Relaxed point defects in Pt5ScSi (P4/mmm)

Each is one defect in a periodic cell, named by the atoms that it adds and removes. Nearby atoms may have rearranged, and its site needn't be the most stable one. Unless it was free, the lattice is the bulk crystal's, which may come from another functional.

One Sc vacancy (Pt40Sc7Si8), relaxed in r2SCAN:
55
Lattice="0 -7.8965 7.0262 -7.8965 0 7.0262 -15.7931 -15.7931 14.0523" pbc="T T T"
Pt -1.974 -3.951 4.974
Pt -3.951 -1.974 4.974
Pt -7.896 -7.896 7.026
Pt -3.949 -7.896 7.026
Sc -5.922 -5.922 7.026
Pt -7.896 -3.949 7.026
Pt -3.949 -3.949 7.026
Pt -7.894 -9.871 9.078
Pt -3.951 -9.871 9.078
Pt -9.871 -7.894 9.078
Pt -5.922 -7.896 9.082
Pt -7.896 -5.922 9.082
Pt -9.871 -3.951 9.078
Si -11.849 -11.849 10.552
Si -7.892 -7.892 10.552
Pt -9.871 -11.848 12
Pt -5.922 -11.845 11.996
Pt -11.848 -9.871 12
Pt -7.894 -9.871 12
Pt -9.871 -7.894 12
Pt -5.922 -7.874 12.009
Pt -11.845 -5.922 11.996
Pt -7.874 -5.922 12.009
Pt -15.747 -15.747 14.052
Pt -11.891 -15.747 14.052
Sc -9.893 -13.819 14.052
Pt -15.747 -11.891 14.052
Pt -11.891 -11.891 14.052
Sc -13.819 -9.893 14.052
Sc -9.871 -9.871 14.052
Pt -15.79 -17.767 16.104
Pt -11.848 -17.767 16.104
Pt -17.767 -15.79 16.104
Pt -13.819 -15.771 16.095
Pt -15.771 -13.819 16.095
Pt -11.867 -13.819 16.095
Pt -13.819 -11.867 16.095
Pt -17.767 -11.848 16.104
Si -15.789 -19.746 17.578
Si -19.746 -15.789 17.578
Si -15.789 -15.789 17.553
Si -11.849 -15.789 17.553
Si -15.789 -11.849 17.553
Si -11.849 -11.849 17.553
Pt -13.819 -19.764 19.035
Pt -15.79 -17.767 19.026
Pt -17.767 -15.79 19.026
Pt -13.819 -15.793 19.023
Pt -19.764 -13.819 19.035
Pt -15.793 -13.819 19.023
Sc -17.745 -21.716 21.078
Sc -17.767 -17.767 21.078
Sc -21.716 -17.745 21.078
Pt -19.741 -21.716 23.134
Pt -21.716 -19.741 23.134

One Pt vacancy (Pt39Sc8Si8), relaxed in r2SCAN:
55
Lattice="0 -7.8965 7.0262 -7.8965 0 7.0262 -15.7931 -15.7931 14.0523" pbc="T T T"
Si -3.948 -3.948 3.513
Si 0 -3.948 3.513
Si -3.948 0 3.513
Pt -1.971 -3.957 4.977
Pt -3.957 -1.971 4.977
Pt -7.897 -7.897 7.026
Pt -3.919 -7.897 7.026
Sc -1.931 -5.966 7.026
Sc -5.918 -5.918 7.026
Pt -7.897 -3.919 7.026
Pt -3.948 -3.948 7.026
Sc -5.966 -1.931 7.026
Pt -7.897 -9.871 9.065
Pt -3.939 -9.867 9.076
Pt -9.871 -7.897 9.065
Pt -5.922 -7.897 9.065
Pt -7.897 -5.922 9.065
Pt -9.867 -3.939 9.076
Si -11.845 -11.845 10.539
Si -7.897 -11.845 10.539
Si -11.845 -7.897 10.539
Si -7.897 -7.897 10.546
Pt -9.867 -11.836 12.003
Pt -5.926 -11.836 12.003
Pt -11.836 -9.867 12.003
Pt -7.897 -9.859 12.001
Pt -9.859 -7.897 12.001
Pt -5.934 -7.897 12.001
Pt -11.836 -5.926 12.003
Pt -7.897 -5.934 12.001
Pt -11.874 -15.793 14.052
Sc -13.862 -13.862 14.052
Sc -9.875 -13.814 14.052
Pt -15.793 -11.874 14.052
Pt -11.845 -11.845 14.052
Sc -13.814 -9.875 14.052
Sc -9.828 -9.828 14.052
Pt -15.793 -17.755 16.104
Pt -11.854 -17.764 16.102
Pt -17.755 -15.793 16.104
Pt -13.831 -15.793 16.104
Pt -15.793 -13.831 16.104
Pt -11.854 -13.822 16.102
Pt -17.764 -11.854 16.102
Pt -13.822 -11.854 16.102
Si -15.793 -15.793 17.559
Pt -13.822 -19.75 19.029
Pt -15.793 -17.767 19.039
Pt -17.767 -15.793 19.039
Pt -13.819 -15.793 19.039
Pt -19.75 -13.822 19.029
Pt -15.793 -13.819 19.039
Sc -17.772 -17.772 21.078
Pt -19.732 -21.719 23.128
Pt -21.719 -19.732 23.128

One Si vacancy (Pt40Sc8Si7), relaxed in r2SCAN:
55
Lattice="0 -7.8965 7.0262 -7.8965 0 7.0262 -15.7931 -15.7931 14.0523" pbc="T T T"
Si -3.948 -3.948 3.513
Pt -1.971 -3.948 4.971
Pt -3.948 -1.971 4.971
Pt -3.948 -7.897 7.026
Sc -5.93 -5.93 7
Pt -7.897 -3.948 7.026
Pt -3.948 -3.948 7.026
Pt -7.897 -9.876 9.082
Pt -3.948 -9.868 9.081
Pt -9.876 -7.897 9.082
Pt -5.917 -7.897 9.082
Pt -7.897 -5.917 9.082
Pt -9.868 -3.948 9.081
Si -11.845 -11.845 10.539
Si -7.897 -7.897 10.539
Pt -9.868 -11.845 11.997
Pt -5.925 -11.845 11.997
Pt -11.845 -9.868 11.997
Pt -7.897 -9.876 11.996
Pt -9.876 -7.897 11.996
Pt -5.917 -7.897 11.996
Pt -11.845 -5.925 11.997
Pt -7.897 -5.917 11.996
Sc -9.863 -13.827 14.026
Sc -13.827 -9.863 14.026
Pt -15.793 -15.793 14.063
Pt -11.845 -15.793 14.052
Sc -13.827 -13.827 14.079
Pt -15.793 -11.845 14.052
Pt -11.845 -11.845 14.052
Sc -9.863 -9.863 14.079
Pt -11.845 -17.765 16.108
Pt -15.793 -17.72 16.133
Pt -17.72 -15.793 16.133
Pt -13.866 -15.793 16.133
Pt -15.793 -13.866 16.133
Pt -11.845 -13.822 16.108
Pt -17.765 -11.845 16.108
Pt -13.822 -11.845 16.108
Si -15.793 -19.695 17.565
Si -19.695 -15.793 17.565
Si -11.891 -15.793 17.565
Si -15.793 -11.891 17.565
Pt -13.822 -19.741 19.023
Pt -15.793 -17.72 18.998
Pt -17.72 -15.793 18.998
Pt -13.866 -15.793 18.998
Pt -15.793 -13.866 18.998
Pt -19.741 -13.822 19.023
Sc -17.759 -21.724 21.105
Sc -21.724 -17.759 21.105
Sc -17.759 -17.759 21.052
Pt -15.793 -15.793 21.068
Pt -19.741 -21.718 23.134
Pt -21.718 -19.741 23.134
